Relaxed structures: C2/m AlWO4(20-1) on F-43m ZnSe(110)

2 cells of AlWO4(20-1) on 3 of ZnSe(110), with [010] along [001]; the film is strained by −1.1% and −5.0% in the plane and +1.1% along its normal. The learned potential PET-MAD placed the film on the substrate, for up to three pairs of terminations. DFT then relaxed up to 6 Å on each side of the interface, with the rest of the substrate held and the rest of the film rigid, and the same atoms of each slab alone.

The interface (28 Al, 112 O, 30 Se, 28 W and 30 Zn atoms), relaxed in r2SCAN+rVV10:
228
Lattice="0 5.6447 0 -11.9743 0 0 0 0 57.6" pbc="T T F"
Se -7.986 4.357 7.079
Se -3.995 4.357 7.079
Se -0.003 4.357 7.079
Zn -9.983 3.236 7.711
Zn -5.992 3.236 7.711
Zn -2 3.236 7.711
Zn -7.982 5.633 9.148
Zn -3.991 5.633 9.148
Zn 0.001 5.633 9.148
Se -9.979 1.408 9.249
Se -5.988 1.408 9.249
Se -1.996 1.408 9.249
Zn -9.977 2.833 11.247
Zn -5.986 2.833 11.247
Zn -1.994 2.833 11.247
Se -7.982 4.252 11.204
Se -3.991 4.252 11.204
Se 0 4.252 11.204
Zn -7.983 0 13.217
Zn -3.991 0 13.217
Zn 0 0 13.217
Se -9.979 1.411 13.217
Se -5.987 1.411 13.217
Se -1.996 1.411 13.217
Zn -9.979 2.822 15.213
Zn -5.987 2.822 15.213
Zn -1.996 2.822 15.213
Se -7.983 4.234 15.213
Se -3.991 4.234 15.213
Se 0 4.234 15.213
Zn -7.983 0 17.208
Zn -3.991 0 17.208
Zn 0 0 17.208
Se -9.979 1.411 17.208
Se -5.987 1.411 17.208
Se -1.996 1.411 17.208
Zn -9.979 2.822 19.204
Zn -5.987 2.822 19.204
Zn -1.996 2.822 19.204
Se -7.983 4.234 19.204
Se -3.991 4.234 19.204
Se 0 4.234 19.204
Zn -7.934 0.051 21.141
Se -9.978 1.398 21.149
Zn -0.039 0.032 21.163
Se -5.933 1.441 21.233
Se -2.021 1.453 21.254
Zn -3.972 5.601 21.264
Zn -9.968 2.88 23.103
Se -7.919 4.193 23.064
Se -0.027 4.217 23.127
Zn -5.899 2.804 23.306
Zn -2.038 2.8 23.352
Se -3.97 4.312 23.38
Zn -7.92 0.362 24.566
Zn -11.946 0.391 24.657
Se -9.912 1.509 25.047
Zn -3.99 0.308 25.274
Se -1.883 1.546 25.438
Se -6.072 1.564 25.386
O -4.113 5.496 27.315
O -10.539 2.718 27.506
O -4.089 2.678 27.618
O -10.043 5.525 27.665
O -8.159 1.337 28.683
O -8.161 4.077 28.715
O -2.164 4.15 28.719
W -4.061 1.141 28.808
O -2.193 1.26 28.821
W -10.05 4.01 28.843
W -4.049 4.197 28.819
W -10.044 1.426 28.856
O -5.936 4.139 28.897
O -11.935 1.275 29.017
O -5.93 1.276 28.971
Al -1.093 2.701 29.047
Al -7.105 5.529 29.034
O -11.929 4.124 29.081
Al -7.034 2.708 29.194
Al -1.059 5.523 29.27
O -4.042 2.702 30.201
O -10.025 5.543 30.239
O -4.016 5.499 30.348
O -10.02 2.708 30.374
O -1.226 2.707 30.844
O -7.205 5.527 30.82
O -7.139 2.707 30.992
O -1.178 5.526 31.044
Al -4.15 2.703 32.075
Al -10.137 5.531 32.098
O -11.277 1.308 32.224
O -5.286 1.28 32.204
O -11.277 4.108 32.226
O -5.287 4.126 32.208
W -7.128 1.164 32.327
O -8.965 1.288 32.31
O -2.984 1.307 32.309
W -1.144 1.425 32.338
W -1.143 3.986 32.341
O -8.967 4.128 32.306
O -2.982 4.098 32.317
W -7.128 4.247 32.325
Al -4.101 5.524 32.339
Al -10.094 2.708 32.359
O -7.142 2.709 33.622
O -1.155 5.531 33.622
O -1.1 2.701 33.807
O -7.087 5.524 33.807
O -4.165 2.707 34.124
O -10.152 5.529 34.124
O -10.105 2.703 34.308
O -4.118 5.526 34.308
Al -7.171 2.71 35.502
Al -1.184 5.532 35.502
W -10.122 1.166 35.623
O -11.961 1.268 35.635
O -8.276 1.268 35.61
O -5.982 1.327 35.629
O -2.293 1.322 35.608
W -4.134 1.417 35.619
W -4.135 3.988 35.623
O -11.969 4.149 35.629
O -8.28 4.144 35.608
O -5.974 4.091 35.635
O -2.288 4.091 35.61
W -10.121 4.239 35.619
Al -1.098 2.705 35.739
Al -7.085 5.528 35.739
O -10.139 2.709 36.933
O -4.152 5.531 36.933
O -4.097 2.701 37.118
O -10.084 5.524 37.118
O -7.162 2.707 37.435
O -1.174 5.529 37.435
O -1.128 2.703 37.619
O -7.115 5.526 37.619
Al -10.168 2.71 38.813
Al -4.181 5.532 38.813
W -1.144 1.166 38.933
O -11.273 1.268 38.921
O -8.979 1.327 38.94
O -5.29 1.322 38.919
O -2.984 1.268 38.946
W -7.131 1.417 38.929
W -7.131 3.988 38.933
O -11.277 4.144 38.919
O -8.971 4.091 38.946
O -5.285 4.091 38.921
O -2.992 4.149 38.94
W -1.144 4.239 38.929
Al -4.095 2.705 39.049
Al -10.082 5.528 39.049
O -1.161 2.709 40.244
O -7.149 5.531 40.244
O -7.094 2.701 40.429
O -1.107 5.524 40.429
O -10.158 2.707 40.746
O -4.171 5.529 40.746
O -4.125 2.703 40.93
O -10.112 5.526 40.93
Al -1.19 2.71 42.124
Al -7.177 5.532 42.124
W -4.141 1.166 42.244
O -8.287 1.322 42.23
O -2.295 1.268 42.232
W -10.128 1.417 42.24
W -10.128 3.988 42.244
O -8.282 4.091 42.232
O -2.299 4.144 42.23
W -4.141 4.239 42.24
O -5.981 1.268 42.256
O -0.002 1.327 42.251
O -11.968 4.091 42.256
O -5.989 4.149 42.251
Al -7.092 2.705 42.36
Al -1.105 5.528 42.36
O -4.158 2.709 43.554
O -10.146 5.531 43.554
O -10.091 2.701 43.739
O -4.104 5.524 43.739
O -1.181 2.707 44.056
O -7.168 5.529 44.056
O -7.121 2.703 44.24
O -1.134 5.526 44.24
W -7.139 1.164 45.525
W -1.153 1.427 45.522
Al -4.188 2.705 45.467
W -1.152 3.986 45.525
W -7.14 4.249 45.522
Al -10.175 5.527 45.467
O -11.279 1.315 45.626
O -5.291 1.271 45.625
O -11.278 4.094 45.625
O -5.292 4.137 45.626
O -8.988 1.258 45.66
O -3 1.325 45.655
O -8.987 4.148 45.655
O -3.001 4.08 45.66
Al -10.094 2.704 45.784
Al -4.107 5.526 45.784
O -7.156 2.707 46.852
O -1.169 5.529 46.852
O -1.108 2.704 47.026
O -7.096 5.527 47.026
O -4.197 2.701 47.597
O -10.184 5.523 47.597
O -10.143 2.707 47.705
O -4.156 5.529 47.705
Al -7.193 2.707 48.611
Al -1.206 5.529 48.611
Al -1.136 2.706 48.782
Al -7.124 5.528 48.782
O -8.272 1.285 49
O -2.281 1.304 49.013
O -8.268 4.126 49.013
O -2.284 4.108 49
W -10.155 1.185 49.089
O -6.06 1.331 49.072
O -0.068 1.259 49.061
W -4.169 1.389 49.086
W -4.167 4.007 49.089
O -6.055 4.082 49.061
W -10.156 4.212 49.086
O -0.073 4.154 49.072
O -10.175 2.703 50.251
O -4.188 5.525 50.251
O -4.09 2.7 50.495
O -10.078 5.522 50.495

The strained slab of C2/m AlWO4(20-1) alone (28 Al, 112 O and 28 W atoms), relaxed in r2SCAN+rVV10:
168
Lattice="0 5.6447 0 -11.9743 0 0 0 0 38.4" pbc="T T F"
O -10.475 2.726 7.713
O -4.488 5.548 7.713
O -4.001 2.726 7.88
O -9.988 5.548 7.88
O -8.099 1.349 8.945
O -2.111 1.278 8.946
O -8.098 4.1 8.946
O -2.112 4.172 8.944
W -4.003 1.199 9.066
W -9.988 1.435 9.067
W -9.99 4.021 9.067
W -4.002 4.258 9.066
O -11.871 1.308 9.333
O -5.885 1.319 9.333
Al -1.045 2.724 9.326
O -11.871 4.141 9.335
O -5.884 4.13 9.332
Al -7.032 5.547 9.326
Al -6.997 2.725 9.517
Al -1.01 5.547 9.517
O -3.971 2.725 10.467
O -9.959 5.548 10.468
O -9.957 2.725 10.598
O -3.97 5.547 10.598
O -1.231 2.724 11.107
O -7.221 5.547 11.107
O -7.161 2.723 11.295
O -1.169 5.546 11.295
Al -4.132 2.725 12.318
Al -10.119 5.548 12.318
O -11.264 1.325 12.454
O -5.277 1.303 12.46
O -11.264 4.126 12.457
O -5.276 4.147 12.456
W -7.119 1.182 12.603
O -8.956 1.302 12.582
O -2.97 1.327 12.584
W -1.131 1.44 12.601
Al -10.079 2.725 12.601
W -1.131 4.005 12.602
O -8.957 4.149 12.581
O -2.969 4.124 12.585
W -7.119 4.263 12.601
Al -4.092 5.547 12.602
O -7.127 2.727 13.887
O -1.14 5.55 13.887
O -1.085 2.72 14.072
O -7.073 5.542 14.072
O -4.15 2.725 14.389
O -10.137 5.548 14.389
O -10.091 2.722 14.573
O -4.103 5.544 14.573
Al -7.156 2.728 15.767
Al -1.169 5.551 15.767
W -10.107 1.184 15.888
O -11.947 1.287 15.9
O -8.261 1.287 15.875
O -5.968 1.346 15.894
O -2.278 1.341 15.873
W -4.12 1.435 15.883
W -4.12 4.006 15.888
O -5.959 4.109 15.9
O -2.274 4.109 15.875
O -11.955 4.168 15.894
O -8.265 4.163 15.873
W -10.107 4.258 15.883
Al -1.083 2.724 16.003
Al -7.071 5.546 16.003
O -10.124 2.727 17.198
O -4.137 5.55 17.198
O -4.082 2.72 17.383
O -10.07 5.542 17.383
O -7.147 2.725 17.7
O -1.16 5.548 17.7
O -1.113 2.722 17.884
O -7.1 5.544 17.884
Al -10.153 2.728 19.078
Al -4.166 5.551 19.078
W -1.13 1.184 19.198
O -11.258 1.287 19.186
O -8.964 1.346 19.205
O -5.275 1.341 19.184
O -2.969 1.287 19.21
W -7.116 1.435 19.194
W -7.117 4.006 19.198
O -8.956 4.109 19.21
O -5.271 4.109 19.186
O -11.262 4.163 19.184
O -2.977 4.168 19.205
W -1.129 4.258 19.194
Al -4.08 2.724 19.314
Al -10.068 5.546 19.314
O -1.147 2.727 20.509
O -7.134 5.55 20.509
O -7.079 2.72 20.694
O -1.092 5.542 20.694
O -10.144 2.725 21.011
O -4.157 5.548 21.011
O -4.11 2.722 21.195
O -10.097 5.544 21.195
Al -1.176 2.728 22.389
Al -7.163 5.551 22.389
W -4.127 1.184 22.509
O -11.961 1.346 22.516
O -8.272 1.341 22.495
O -5.966 1.287 22.521
O -2.281 1.287 22.496
W -10.113 1.435 22.505
W -10.114 4.006 22.509
O -11.953 4.109 22.521
O -8.268 4.109 22.496
O -5.974 4.168 22.516
O -2.285 4.163 22.495
W -4.126 4.258 22.505
Al -7.077 2.724 22.625
Al -1.09 5.546 22.625
O -4.144 2.727 23.819
O -10.131 5.55 23.819
O -10.076 2.72 24.004
O -4.089 5.542 24.004
O -1.167 2.725 24.321
O -7.154 5.548 24.321
O -7.107 2.722 24.505
O -1.12 5.544 24.505
Al -4.173 2.723 25.732
Al -10.16 5.546 25.732
W -7.125 1.182 25.79
W -1.138 1.445 25.787
W -1.138 4.004 25.79
W -7.125 4.268 25.787
O -11.264 1.333 25.891
O -8.973 1.276 25.925
O -5.277 1.29 25.89
O -2.986 1.344 25.92
O -11.264 4.112 25.89
O -2.986 4.099 25.925
O -8.973 4.166 25.92
O -5.277 4.156 25.891
Al -10.079 2.723 26.049
Al -4.092 5.545 26.049
O -7.142 2.725 27.117
O -1.155 5.548 27.117
O -1.094 2.723 27.291
O -7.081 5.545 27.291
O -4.182 2.719 27.862
O -10.169 5.542 27.862
O -10.128 2.725 27.97
O -4.141 5.548 27.97
Al -7.178 2.725 28.876
Al -1.191 5.548 28.876
Al -1.122 2.725 29.047
Al -7.109 5.547 29.047
O -8.257 1.304 29.265
O -6.045 1.35 29.337
O -2.267 1.322 29.278
O -0.053 1.278 29.326
O -8.254 4.145 29.278
O -6.041 4.1 29.326
O -2.27 4.126 29.265
O -0.058 4.172 29.337
W -10.14 1.203 29.354
W -4.155 1.408 29.351
W -4.153 4.026 29.354
W -10.142 4.23 29.351
O -10.161 2.721 30.516
O -4.174 5.544 30.516
O -4.076 2.719 30.76
O -10.063 5.541 30.76
